Relaxed point defects in Mo2SeS3 (P63/mmc)

Each is one defect in a periodic cell, named by the atoms that it adds and removes. Nearby atoms may have rearranged, and its site needn't be the most stable one. Unless it was free, the lattice is the bulk crystal's, which may come from another functional.

Mo in place of one S atom (Mo25S35Se12, charge -2), loosely relaxed in r2SCAN+rVV10:
72
Lattice="9.6126 5.5498 0 0 11.0997 0 0 0 12.6381" pbc="T T T"
Se 6.38 3.698 1.519
Se 3.165 9.246 1.52
Se 9.597 9.248 1.518
S 9.594 14.783 1.635
S 1.571 0.923 1.682
S 3.171 3.681 1.658
S 1.57 6.472 1.651
S 4.772 6.465 1.657
S 7.969 6.468 1.651
S 6.378 9.238 1.661
S 4.769 12.023 1.661
S 7.985 12.015 1.655
Mo 3.181 1.847 3.231
Mo 1.613 4.639 3.223
Mo 4.734 4.631 3.209
Mo 3.168 7.363 3.206
Mo 6.373 7.384 3.211
Mo 9.559 7.368 3.196
Mo 1.523 10.174 3.217
Mo 4.805 10.188 3.207
Mo 7.962 10.18 3.202
Mo 6.38 12.91 3.201
Mo 9.584 12.948 3.206
Mo 8.043 15.73 3.203
S 7.984 12.014 4.75
S 1.516 0.95 4.806
S 3.181 3.694 4.774
S 1.57 6.479 4.77
S 4.772 6.467 4.759
S 7.985 6.461 4.772
S 6.382 9.242 4.753
S 4.787 12.018 4.76
S 9.59 14.782 4.775
Se 6.391 3.694 4.882
Se 3.167 9.244 4.893
Se 9.603 9.216 4.945
Mo 0.705 1.336 7.192
Se 3.095 1.955 7.697
Se 0.011 7.409 7.743
Se 6.496 7.413 7.725
S 4.788 10.207 7.847
S 8.054 15.742 7.846
S 1.605 4.625 7.864
S 4.825 4.65 7.86
S 3.215 7.438 7.872
S 8.05 10.152 7.851
S 1.468 10.271 7.863
S 6.386 12.945 7.873
Mo 0.041 3.675 9.395
Mo 6.418 3.715 9.408
Mo 3.224 3.787 9.436
Mo 8.148 6.443 9.377
Mo 1.642 6.478 9.422
Mo 4.816 6.48 9.402
Mo 3.211 9.296 9.421
Mo 6.422 9.307 9.381
Mo 4.796 12.01 9.427
Mo 7.999 12.009 9.408
Mo 9.59 14.819 9.449
Mo 1.621 12.005 9.535
S 8.033 10.16 10.932
S 6.409 12.953 10.949
S 0.026 1.86 10.962
S 1.6 4.641 10.968
S 8.005 4.65 10.967
S 4.851 4.664 10.97
S 3.237 7.425 10.953
S 1.607 10.137 11.028
S 4.821 10.181 10.961
Se 0.002 7.377 11.119
Se 6.471 7.417 11.057
Se 3.254 1.912 11.167

Mo in place of one S atom (Mo25S35Se12, charge -4), loosely relaxed in r2SCAN+rVV10:
72
Lattice="9.6126 5.5498 0 0 11.0997 0 0 0 12.6381" pbc="T T T"
Se 3.176 9.267 1.549
Se 6.437 3.723 1.557
S 3.214 3.687 1.683
S 1.592 6.443 1.676
S 4.839 6.477 1.692
S 0.001 9.238 1.686
S 6.393 9.239 1.688
Se 9.61 9.158 1.656
S 4.771 12.031 1.685
S 8.017 11.994 1.674
S 1.536 0.959 1.814
S 8.075 6.515 1.818
Mo 1.662 4.607 3.239
Mo 4.777 4.634 3.239
Mo 3.2 7.363 3.208
Mo 4.823 10.19 3.235
Mo 7.944 10.163 3.24
Mo 6.409 12.911 3.206
Mo 9.609 12.934 3.233
Mo 3.192 1.892 3.26
Mo 6.414 7.445 3.267
Mo 1.527 10.168 3.257
Mo 8.092 15.723 3.26
Mo 0.008 1.818 3.47
S 3.21 3.71 4.818
S 1.609 6.466 4.768
S 4.791 6.472 4.776
S 0.003 9.208 4.823
S 6.389 9.27 4.818
S 4.814 12.028 4.772
S 7.996 12.021 4.769
Se 3.2 9.229 4.904
Se 6.411 14.784 4.903
S 7.983 6.451 5.044
S 1.643 11.982 5.059
Se 9.6 9.356 5.204
Mo 0.009 1.743 6.508
Se 3.184 1.884 7.68
Se 0.005 7.36 7.713
Se 6.423 7.439 7.682
S 1.635 4.616 7.819
S 4.841 4.642 7.843
S 1.573 10.163 7.805
S 4.781 10.196 7.85
S 7.98 10.173 7.825
S 8.049 15.71 7.801
S 3.209 7.402 7.852
S 6.404 12.947 7.852
Mo 1.548 0.917 9.285
Mo 0.006 3.68 9.292
Mo 8.07 6.465 9.28
Mo 3.225 3.74 9.377
Mo 1.636 6.451 9.402
Mo 4.79 6.463 9.404
Mo 0.006 9.258 9.372
Mo 3.196 9.255 9.401
Mo 6.397 9.292 9.383
Mo 4.825 12.02 9.411
Mo 7.986 12.004 9.406
Mo 6.424 14.8 9.396
S 0.001 1.854 10.789
S 1.58 4.589 10.905
S 4.818 4.623 10.945
S 8.035 4.662 10.898
S 8.044 10.141 10.909
S 1.585 10.212 10.903
Se 3.156 1.847 11.042
S 3.208 7.407 10.951
Se 6.458 7.391 11.038
S 4.799 10.178 10.951
S 6.411 12.953 10.952
Se 0.005 7.398 11.084

Mo in place of one S atom (Mo25S35Se12, charge +1, atomic moments summing to 0.9 μB), loosely relaxed in r2SCAN+rVV10:
72
Lattice="9.6126 5.5498 0 0 11.0997 0 0 0 12.6381" pbc="T T T"
Se 3.169 9.231 1.523
Se 9.583 9.234 1.525
Se 6.38 14.772 1.514
S 3.173 3.672 1.67
S 1.572 6.442 1.662
S 4.78 6.456 1.655
S 7.971 6.452 1.652
S 6.379 9.231 1.663
S 1.575 12.002 1.676
S 4.762 12.01 1.668
S 7.979 11.99 1.662
S 9.588 14.769 1.656
Mo 3.168 1.837 3.235
Mo 1.601 4.606 3.224
Mo 4.755 4.619 3.206
Mo 3.176 7.349 3.206
Mo 6.377 7.381 3.213
Mo 9.569 7.352 3.192
Mo 1.535 10.16 3.22
Mo 4.796 10.169 3.211
Mo 7.954 10.158 3.224
Mo 6.377 12.896 3.208
Mo 9.58 12.92 3.208
Mo 8.011 15.71 3.203
S 1.515 0.913 4.791
S 3.189 3.689 4.767
S 7.99 6.447 4.764
S 1.576 6.453 4.756
S 4.778 6.453 4.754
S 6.369 9.229 4.761
S 4.779 12.003 4.763
S 7.978 12 4.758
S 9.577 14.763 4.756
Se 3.173 9.224 4.892
Se 9.589 9.198 4.928
Se 6.383 14.776 4.886
Mo 0.584 1.427 7.206
Se 3.117 1.941 7.715
Se 0.01 7.43 7.739
Se 6.491 7.432 7.727
S 8.058 4.674 7.844
S 1.617 4.648 7.858
S 4.818 4.664 7.867
S 3.223 7.449 7.874
S 4.814 10.21 7.856
S 8.06 10.158 7.856
S 1.51 10.286 7.852
S 6.401 12.962 7.869
Mo 0.06 3.657 9.384
Mo 6.419 3.732 9.403
Mo 3.209 3.789 9.432
Mo 1.639 6.498 9.416
Mo 4.819 6.497 9.406
Mo 8.138 6.487 9.39
Mo 3.223 9.312 9.414
Mo 6.433 9.309 9.39
Mo 4.811 12.023 9.416
Mo 8.005 12.022 9.405
Mo 9.599 14.855 9.437
Mo 1.6 0.936 9.531
S 8.061 10.168 10.931
S 6.416 12.968 10.946
S 0.025 1.876 10.986
S 1.602 4.654 10.962
S 4.839 4.672 10.963
S 8.014 4.666 10.96
S 3.234 7.444 10.953
S 1.613 10.167 11.015
S 4.828 10.201 10.962
Se 0.001 7.41 11.106
Se 6.467 7.429 11.072
Se 3.252 1.912 11.158

Mo in place of one S atom (Mo25S35Se12, charge -1, atomic moments summing to 0.9 μB), loosely relaxed in r2SCAN+rVV10:
72
Lattice="9.6126 5.5498 0 0 11.0997 0 0 0 12.6381" pbc="T T T"
Se 6.376 3.694 1.513
Se 3.166 9.25 1.52
Se 9.586 9.25 1.51
S 7.968 6.47 1.649
S 9.588 14.792 1.649
S 1.572 0.923 1.677
S 3.169 3.687 1.661
S 1.569 6.466 1.655
S 4.774 6.471 1.653
S 6.377 9.244 1.657
S 4.764 12.024 1.662
S 7.979 12.016 1.653
Mo 3.171 1.852 3.229
Mo 1.597 4.627 3.217
Mo 4.744 4.636 3.204
Mo 8.015 4.632 3.201
Mo 3.173 7.368 3.203
Mo 6.373 7.392 3.208
Mo 9.564 7.376 3.191
Mo 1.535 10.182 3.218
Mo 4.798 10.185 3.207
Mo 7.961 10.181 3.203
Mo 6.377 12.913 3.202
Mo 9.578 12.945 3.203
S 1.518 0.95 4.802
S 3.177 3.702 4.767
S 1.57 6.473 4.755
S 4.773 6.47 4.754
S 7.986 6.465 4.763
S 6.38 9.245 4.753
S 4.78 12.02 4.759
S 7.981 12.017 4.752
S 9.579 14.787 4.759
Se 6.381 3.694 4.884
Se 3.17 9.245 4.894
Se 9.591 9.219 4.932
Mo 0.673 1.343 7.187
Se 3.1 1.943 7.718
Se 0.013 7.408 7.747
Se 6.496 7.413 7.732
S 1.615 4.622 7.863
S 4.827 4.65 7.869
S 3.219 7.434 7.874
S 8.058 10.143 7.858
S 4.794 10.201 7.85
S 1.479 10.269 7.867
S 6.397 12.946 7.873
S 8.065 15.752 7.854
Mo 0.061 3.656 9.392
Mo 6.424 3.717 9.41
Mo 3.222 3.785 9.439
Mo 1.643 6.475 9.423
Mo 4.817 6.482 9.408
Mo 8.141 6.452 9.39
Mo 3.217 9.288 9.423
Mo 6.423 9.3 9.386
Mo 4.806 12.007 9.425
Mo 8.004 12.005 9.41
Mo 1.611 12.007 9.527
Mo 9.594 14.82 9.453
S 8.048 10.152 10.931
S 6.415 12.953 10.949
S 0.03 1.857 10.972
S 1.604 4.637 10.969
S 8.011 4.649 10.97
S 4.851 4.661 10.971
S 3.235 7.422 10.958
S 1.613 10.139 11.026
S 4.823 10.184 10.963
Se 0.004 7.376 11.119
Se 6.469 7.418 11.065
Se 3.256 1.904 11.162

Mo in place of one S atom (Mo25S35Se12, charge -3, atomic moments summing to 0.9 μB), loosely relaxed in r2SCAN+rVV10:
72
Lattice="9.6126 5.5498 0 0 11.0997 0 0 0 12.6381" pbc="T T T"
Se 6.397 3.697 1.494
Se 3.186 9.247 1.491
Se 9.598 9.248 1.491
S 1.592 0.923 1.609
S 3.191 3.69 1.613
S 1.582 6.472 1.616
S 4.795 6.47 1.615
S 7.984 6.477 1.614
S 6.387 9.243 1.612
S 4.78 12.023 1.62
S 7.996 12.023 1.608
S 9.6 14.788 1.607
Mo 3.183 1.851 3.174
Mo 1.645 4.644 3.169
Mo 4.744 4.645 3.172
Mo 3.192 7.343 3.167
Mo 9.602 7.338 3.155
Mo 6.389 7.404 3.172
Mo 1.532 10.196 3.167
Mo 4.835 10.193 3.17
Mo 7.937 10.201 3.166
Mo 6.397 12.89 3.167
Mo 9.594 12.945 3.168
Mo 8.057 15.744 3.165
S 1.574 0.927 4.738
S 3.191 3.692 4.73
S 1.583 6.474 4.718
S 4.793 6.471 4.725
S 8.001 6.478 4.724
S 6.389 9.245 4.728
S 4.786 12.021 4.718
S 7.997 12.022 4.725
S 9.6 14.785 4.728
Se 3.185 9.243 4.844
Se 6.404 14.793 4.841
Se 9.598 9.243 4.861
Mo 0.017 1.773 7.326
Se 3.142 1.862 7.773
Se 0.016 7.393 7.767
Se 6.499 7.419 7.772
S 1.604 4.585 7.898
S 4.837 4.631 7.901
S 8.073 4.671 7.908
S 3.225 7.404 7.897
S 8.042 10.13 7.906
S 1.577 10.219 7.917
S 4.807 10.183 7.904
S 6.417 12.95 7.897
Mo 1.648 6.45 9.448
Mo 4.809 6.466 9.448
Mo 8 12.002 9.448
Mo 6.438 14.802 9.449
Mo 0.024 3.686 9.466
Mo 3.227 3.739 9.451
Mo 8.065 6.458 9.488
Mo 0.017 9.268 9.463
Mo 3.213 9.251 9.455
Mo 6.417 9.29 9.455
Mo 1.582 12.01 9.493
Mo 4.837 12.016 9.454
S 0.015 1.856 11.002
S 1.631 4.623 11.008
S 4.839 4.632 10.995
S 3.223 7.394 10.994
S 1.614 10.155 11.023
S 4.81 10.184 11.003
S 8.024 10.171 11.005
S 6.424 12.95 10.993
S 8.033 15.707 11.021
Se 0.017 7.377 11.136
Se 3.231 1.87 11.155
Se 6.415 7.416 11.153

Mo in place of one Se atom (Mo25S36Se11, charge +2, atomic moments summing to 1.8 μB), relaxed in r2SCAN+rVV10:
72
Lattice="9.6126 5.5498 0 0 11.0997 0 0 0 12.6381" pbc="T T T"
Mo 8.884 9.683 0.773
Se 3.244 9.233 1.402
Se 6.436 14.762 1.406
S 1.599 0.967 1.534
S 3.161 3.669 1.534
S 1.6 6.376 1.531
S 4.853 6.446 1.535
S 8.088 6.502 1.534
S 0.04 9.213 1.539
S 6.582 9.185 1.513
S 8.142 11.906 1.513
S 4.825 12.006 1.527
Mo 0.04 1.888 3.099
Mo 1.581 4.558 3.097
Mo 4.788 4.61 3.072
Mo 3.238 7.331 3.066
Mo 0.057 7.353 3.099
Mo 6.472 7.36 3.096
Mo 1.6 10.188 3.071
Mo 4.895 10.183 3.07
Mo 3.211 12.937 3.077
Mo 6.436 12.858 3.073
Mo 8.08 15.716 3.072
Mo 8.018 10.166 3.224
S 3.203 3.687 4.632
S 1.645 6.42 4.632
S 4.833 6.436 4.621
S 8.071 6.454 4.635
S 0.044 9.233 4.624
S 1.605 12.021 4.632
S 4.831 12 4.627
Se 3.239 9.229 4.742
S 6.409 9.194 4.68
S 8.05 12.042 4.682
Se 6.433 14.769 4.747
Se 0.019 3.682 4.861
Se 6.383 7.41 7.848
Se 9.593 12.969 7.847
Se 3.179 1.866 7.854
S 1.582 4.641 7.996
S 4.777 4.631 7.989
S 7.984 4.648 7.986
S 3.172 7.413 7.988
S 9.59 7.412 7.995
S 1.584 10.199 7.988
S 4.782 10.183 7.981
S 7.986 10.19 7.998
S 6.389 12.969 7.981
Mo 6.386 3.715 9.536
Mo 1.595 6.475 9.547
Mo 4.752 6.47 9.535
Mo 8.009 6.483 9.546
Mo 3.181 9.264 9.536
Mo 6.375 9.282 9.542
Mo 9.599 9.259 9.528
Mo 4.816 12.02 9.531
Mo 7.967 12.04 9.541
Mo 9.591 14.852 9.534
Mo 1.557 0.933 9.552
Mo 3.175 3.737 9.552
S 1.552 4.638 11.12
S 4.784 4.635 11.085
S 7.986 4.643 11.083
S 3.178 7.414 11.084
S 9.578 7.438 11.118
S 1.583 10.19 11.085
S 4.78 10.189 11.081
S 8.009 10.179 11.085
S 6.384 12.968 11.08
Se 3.197 1.855 11.223
Se 6.369 7.402 11.218
Se 9.591 12.986 11.217

Mo in place of one Se atom (Mo25S36Se11, charge -2), relaxed in r2SCAN+rVV10:
72
Lattice="9.6126 5.5498 0 0 11.0997 0 0 0 12.6381" pbc="T T T"
Mo 0.786 4.135 0.941
Se 6.381 3.717 1.432
Se 3.208 9.22 1.429
S 1.593 0.972 1.541
S 3.027 3.617 1.543
S 1.438 6.354 1.547
S 4.775 6.46 1.524
S 8.061 6.546 1.532
S 6.499 9.263 1.532
S 8.044 11.994 1.543
S 4.814 12.022 1.556
S 9.611 14.81 1.554
Mo 0.058 1.906 3.084
Mo 4.733 4.654 3.102
Mo 8.045 4.674 3.086
Mo 3.19 7.323 3.102
Mo 6.417 7.411 3.06
Mo 1.573 10.196 3.098
Mo 4.869 10.186 3.086
Mo 8.083 10.197 3.091
Mo 3.204 12.906 3.129
Mo 6.412 12.916 3.101
Mo 9.57 12.972 3.126
Mo 1.651 4.648 3.268
S 4.822 6.485 4.636
S 8.021 6.523 4.609
S 6.451 9.241 4.614
S 1.588 0.921 4.651
S 3.259 3.65 4.725
S 1.581 6.543 4.722
S 4.836 11.999 4.659
S 8.003 12.014 4.651
S 9.603 14.846 4.658
Se 6.409 3.724 4.764
Se 3.224 9.24 4.758
Se 0.013 3.705 4.85
Se 3.177 1.842 7.854
Se 6.38 7.379 7.874
Se 9.594 12.931 7.852
S 1.578 4.609 8.02
S 4.781 4.595 7.985
S 7.986 4.614 7.989
S 3.168 7.389 7.986
S 9.596 7.387 7.994
S 1.584 10.161 7.994
S 4.789 10.156 7.99
S 7.996 10.162 7.989
S 6.388 12.938 7.981
Mo 4.724 6.423 9.541
Mo 8.032 6.445 9.548
Mo 3.185 9.23 9.542
Mo 9.579 9.227 9.547
Mo 6.398 9.281 9.548
Mo 4.812 11.996 9.533
Mo 7.961 11.991 9.547
Mo 6.386 14.784 9.539
Mo 9.587 14.814 9.538
Mo 1.552 0.902 9.554
Mo 3.188 3.709 9.561
Mo 1.608 6.452 9.557
S 4.79 4.597 11.104
S 3.176 7.39 11.104
S 9.602 7.403 11.128
S 1.583 10.155 11.09
S 4.785 10.165 11.088
S 8.011 10.164 11.124
S 6.385 12.937 11.091
S 7.989 15.708 11.091
S 1.53 4.576 11.172
Se 6.375 7.378 11.215
Se 3.191 12.932 11.237
Se 9.589 12.935 11.23

Mo in place of one Se atom (Mo25S36Se11, charge +1, atomic moments summing to 0.9 μB), loosely relaxed in r2SCAN+rVV10:
72
Lattice="9.6126 5.5498 0 0 11.0997 0 0 0 12.6381" pbc="T T T"
Mo 8.97 9.621 0.909
Se 3.23 9.251 1.406
Se 6.415 14.767 1.407
S 1.565 0.986 1.526
S 3.129 3.692 1.526
S 1.578 6.427 1.521
S 4.819 6.456 1.535
S 8.035 6.507 1.522
S 0.017 9.239 1.536
S 6.577 9.186 1.537
S 8.143 11.903 1.537
S 4.826 12.007 1.523
Mo 1.529 4.613 3.073
Mo 4.761 4.622 3.068
Mo 3.215 7.35 3.072
Mo 0.043 7.393 3.103
Mo 6.431 7.355 3.102
Mo 9.58 7.459 3.074
Mo 1.576 10.207 3.068
Mo 4.878 10.193 3.08
Mo 3.201 12.945 3.055
Mo 6.423 12.869 3.08
Mo 8.054 15.731 3.074
Mo 8.006 10.171 3.237
S 1.586 0.953 4.603
S 3.167 3.69 4.603
S 1.618 6.449 4.631
S 4.798 6.439 4.631
S 8.034 6.465 4.632
S 0.023 9.265 4.631
S 4.809 12.016 4.623
S 6.384 9.199 4.691
Se 3.214 9.251 4.744
S 8.035 12.062 4.691
Se 6.406 14.78 4.745
Se 0.006 3.69 4.856
Se 3.201 1.852 7.844
Se 6.404 7.406 7.849
Se 9.605 12.951 7.849
S 1.601 4.63 7.986
S 4.801 4.621 7.981
S 8.002 4.634 7.981
S 3.193 7.403 7.981
S 9.608 7.399 7.986
S 1.603 10.182 7.981
S 4.81 10.17 7.986
S 8.009 10.176 8.006
S 6.414 12.949 7.986
Mo 1.576 0.917 9.539
Mo 0.01 3.694 9.526
Mo 3.198 3.727 9.539
Mo 6.406 3.701 9.531
Mo 1.616 6.463 9.541
Mo 4.773 6.46 9.53
Mo 8.028 6.468 9.54
Mo 3.202 9.252 9.531
Mo 4.832 12.009 9.53
Mo 9.608 14.837 9.529
Mo 6.407 9.272 9.553
Mo 7.991 12.015 9.553
S 1.582 4.622 11.106
S 4.802 4.624 11.078
S 8.005 4.629 11.079
S 3.197 7.403 11.079
S 9.604 7.419 11.106
S 8.058 10.148 11.127
S 1.601 10.178 11.078
S 4.8 10.179 11.082
S 6.401 12.954 11.081
Se 0 7.421 11.219
Se 6.391 7.389 11.219
Se 3.209 12.947 11.216

Mo in place of one Se atom (Mo25S36Se11, charge -1, atomic moments summing to 0.8 μB), loosely relaxed in r2SCAN+rVV10:
72
Lattice="9.6126 5.5498 0 0 11.0997 0 0 0 12.6381" pbc="T T T"
Mo 0.756 4.13 0.936
Se 6.384 3.715 1.431
Se 3.207 9.224 1.428
S 1.59 0.979 1.546
S 4.781 6.464 1.528
S 8.061 6.549 1.539
S 6.503 9.26 1.539
S 8.047 11.99 1.548
S 3.025 3.62 1.552
S 1.443 6.358 1.556
S 4.812 12.016 1.559
S 9.606 14.811 1.556
Mo 0.053 1.913 3.095
Mo 4.736 4.657 3.101
Mo 8.043 4.674 3.088
Mo 3.195 7.327 3.102
Mo 6.418 7.41 3.068
Mo 1.568 10.199 3.097
Mo 4.867 10.182 3.088
Mo 8.09 10.191 3.098
Mo 3.203 12.904 3.132
Mo 6.411 12.912 3.1
Mo 9.569 12.974 3.129
Mo 1.635 4.643 3.259
S 4.817 6.482 4.636
S 8.025 6.52 4.616
S 6.454 9.245 4.618
S 1.588 0.923 4.654
S 3.253 3.654 4.718
S 1.583 6.54 4.718
S 4.835 11.996 4.66
S 8.004 12.014 4.654
S 9.601 14.846 4.659
Se 6.406 3.721 4.762
Se 3.219 9.24 4.758
Se 0.013 3.707 4.863
Se 3.181 1.842 7.855
Se 6.385 7.382 7.857
Se 9.598 12.932 7.854
S 1.58 4.61 8.021
S 4.78 4.603 7.994
S 7.988 4.613 7.987
S 3.174 7.382 7.995
S 9.593 7.383 7.992
S 1.586 10.16 7.99
S 4.788 10.156 7.986
S 7.991 10.16 7.99
S 6.391 12.936 7.985
Mo 1.558 0.9 9.547
Mo 4.751 6.44 9.543
Mo 8.02 6.446 9.543
Mo 3.187 9.233 9.54
Mo 9.58 9.227 9.541
Mo 6.392 9.268 9.543
Mo 4.812 11.993 9.533
Mo 7.968 11.994 9.544
Mo 6.389 14.786 9.538
Mo 9.59 14.814 9.537
Mo 3.183 3.706 9.562
Mo 1.601 6.448 9.561
S 4.791 4.606 11.096
S 3.183 7.388 11.097
S 9.598 7.396 11.114
S 1.584 10.158 11.088
S 4.787 10.162 11.086
S 8.004 10.16 11.113
S 6.387 12.936 11.086
S 7.991 15.71 11.087
S 1.532 4.578 11.159
Se 6.385 7.383 11.223
Se 3.192 12.925 11.232
Se 9.587 12.941 11.231

One S vacancy (Mo56S83Se28, charge -2), relaxed in r2SCAN+rVV10:
167
Lattice="-6.4084 0 12.6381 -9.6126 -5.5498 -12.6381 -3.2042 -16.6495 0" pbc="T T T"
Se -12.814 -18.498 -11.174
S -11.214 -15.727 -11.033
S -11.214 -10.176 -11.039
S -9.61 -7.402 -11.042
Mo -12.814 -20.379 -9.494
Mo -11.19 -17.563 -9.481
Mo -12.815 -14.799 -9.484
Mo -9.612 -14.828 -9.485
Mo -11.238 -12.011 -9.488
Mo -9.611 -9.249 -9.491
Mo -11.187 -6.462 -9.492
Mo -8.034 -6.462 -9.491
S -14.413 -21.277 -7.943
S -9.614 -18.503 -7.932
S -11.214 -15.726 -7.935
S -12.815 -12.949 -7.937
S -11.213 -10.174 -7.941
S -8.011 -10.174 -7.94
S -9.611 -7.401 -7.943
S -8.012 -4.627 -7.942
Se -12.815 -18.51 -7.794
Se -9.612 -12.949 -7.8
Se -6.394 -14.803 -4.863
Se -15.86 -20.348 -4.812
Se -12.811 -14.808 -4.843
Se -9.607 -9.252 -4.848
Se -6.556 -3.702 -4.81
S -14.351 -17.618 -4.676
S -11.27 -17.62 -4.675
S -8.024 -17.581 -4.719
S -9.609 -14.814 -4.72
S -14.414 -12.023 -4.728
S -11.207 -12.031 -4.722
S -8.002 -12.03 -4.725
S -12.797 -9.242 -4.727
S -6.416 -9.242 -4.726
S -11.132 -6.451 -4.728
S -8.078 -6.454 -4.73
S -4.831 -6.459 -4.732
Mo -15.985 -18.443 -3.152
Mo -9.631 -18.446 -3.153
Mo -14.439 -15.732 -3.155
Mo -11.184 -15.736 -3.153
Mo -8.023 -15.743 -3.176
Mo -9.602 -12.957 -3.176
Mo -12.813 -12.919 -3.173
Mo -6.394 -12.923 -3.182
Mo -14.388 -10.182 -3.186
Mo -11.231 -10.197 -3.173
Mo -7.981 -10.197 -3.174
Mo -4.83 -10.184 -3.183
Mo -12.789 -7.39 -3.18
Mo -6.425 -7.392 -3.178
Mo -4.81 -4.632 -3.181
Mo -3.202 -1.843 -3.186
Mo -9.604 -7.392 -3.142
Mo -11.034 -4.685 -3.127
Mo -8.175 -4.697 -3.123
Mo -12.813 -18.461 -3.022
S -7.998 -17.575 -1.622
S -14.434 -17.532 -1.566
S -11.186 -17.539 -1.567
S -16.026 -14.78 -1.627
S -9.594 -14.795 -1.622
S -14.422 -12.015 -1.636
S -11.207 -12.031 -1.627
S -7.996 -12.034 -1.629
S -4.792 -12.022 -1.637
S -12.812 -9.243 -1.635
S -6.404 -9.245 -1.633
S -14.395 -6.463 -1.646
S -11.211 -6.475 -1.595
S -7.999 -6.479 -1.589
S -4.82 -6.462 -1.643
S -3.221 -3.693 -1.642
S -1.584 -0.92 -1.645
Se -15.963 -20.36 -1.495
Se -12.813 -14.784 -1.478
Se -6.383 -14.802 -1.502
Se -9.606 -9.278 -1.474
Se -3.207 -9.236 -1.501
S -9.604 -3.666 -1.543
Se -6.45 -3.71 -1.495
Se -12.817 -18.499 1.469
Se -16.019 -12.952 1.464
Se -9.609 -12.95 1.467
Se -12.813 -7.4 1.463
Se -6.407 -7.402 1.466
Se -3.204 -1.851 1.461
S -17.618 -21.275 1.597
S -16.021 -18.5 1.607
S -9.612 -18.501 1.605
S -14.417 -15.725 1.606
S -11.213 -15.724 1.605
S -8.008 -15.724 1.603
S -4.806 -15.726 1.597
S -12.814 -12.951 1.604
S -6.405 -12.95 1.605
S -14.417 -10.176 1.6
S -11.212 -10.176 1.604
S -8.008 -10.176 1.606
S -4.803 -10.177 1.606
S -9.611 -7.402 1.604
S -3.204 -7.402 1.603
S -11.213 -4.624 1.604
S -8.011 -4.625 1.604
S -4.808 -4.625 1.601
Mo -3.203 -3.728 3.149
Mo -16.021 -20.349 3.152
Mo -14.444 -17.561 3.157
Mo -11.188 -17.56 3.155
Mo -8.032 -17.56 3.152
Mo -12.815 -14.799 3.154
Mo -9.609 -14.828 3.154
Mo -6.404 -14.8 3.151
Mo -14.393 -12.011 3.151
Mo -11.237 -12.011 3.153
Mo -7.982 -12.011 3.155
Mo -4.827 -12.013 3.156
Mo -12.815 -9.278 3.15
Mo -9.611 -9.25 3.154
Mo -6.406 -9.279 3.154
Mo -11.189 -6.46 3.152
Mo -8.034 -6.461 3.153
Mo -4.78 -6.459 3.152
Mo -9.613 -3.729 3.154
Mo -6.407 -3.7 3.153
S -14.418 -15.724 4.703
S -11.212 -15.724 4.703
S -8.004 -15.725 4.702
S -6.404 -12.954 4.704
S -12.815 -12.949 4.701
S -11.214 -10.175 4.701
S -8.008 -10.175 4.703
S -4.803 -10.176 4.703
S -9.612 -7.401 4.702
S -11.217 -4.625 4.704
S -8.009 -4.625 4.702
S -4.804 -4.624 4.7
S -6.405 -1.851 4.701
Se -12.816 -18.5 4.842
Se -9.609 -12.951 4.841
Se -12.818 -7.399 4.838
Se -6.406 -7.4 4.839
Se -3.199 -1.85 4.836
Se -9.611 -9.245 7.773
Se -6.404 -3.693 7.768
S -11.201 -17.567 7.904
S -9.566 -14.789 7.904
S -11.2 -12.022 7.909
S -7.978 -12.027 7.921
S -6.4 -9.255 7.914
S -8.017 -6.466 7.903
S -9.642 -3.688 7.902
S -4.769 -0.909 7.904
Mo -11.16 -15.731 9.45
Mo -9.624 -7.36 9.449
Mo -8.047 -4.626 9.446
Mo -6.388 -1.812 9.446
Mo -7.991 -15.731 9.456
Mo -9.592 -12.944 9.456
Mo -7.983 -10.184 9.461
Mo -6.411 -7.392 9.453
S -9.576 -14.796 10.999
S -8.003 -12.018 11.017
S -8.019 -6.461 10.994
Se -6.41 -3.69 11.128
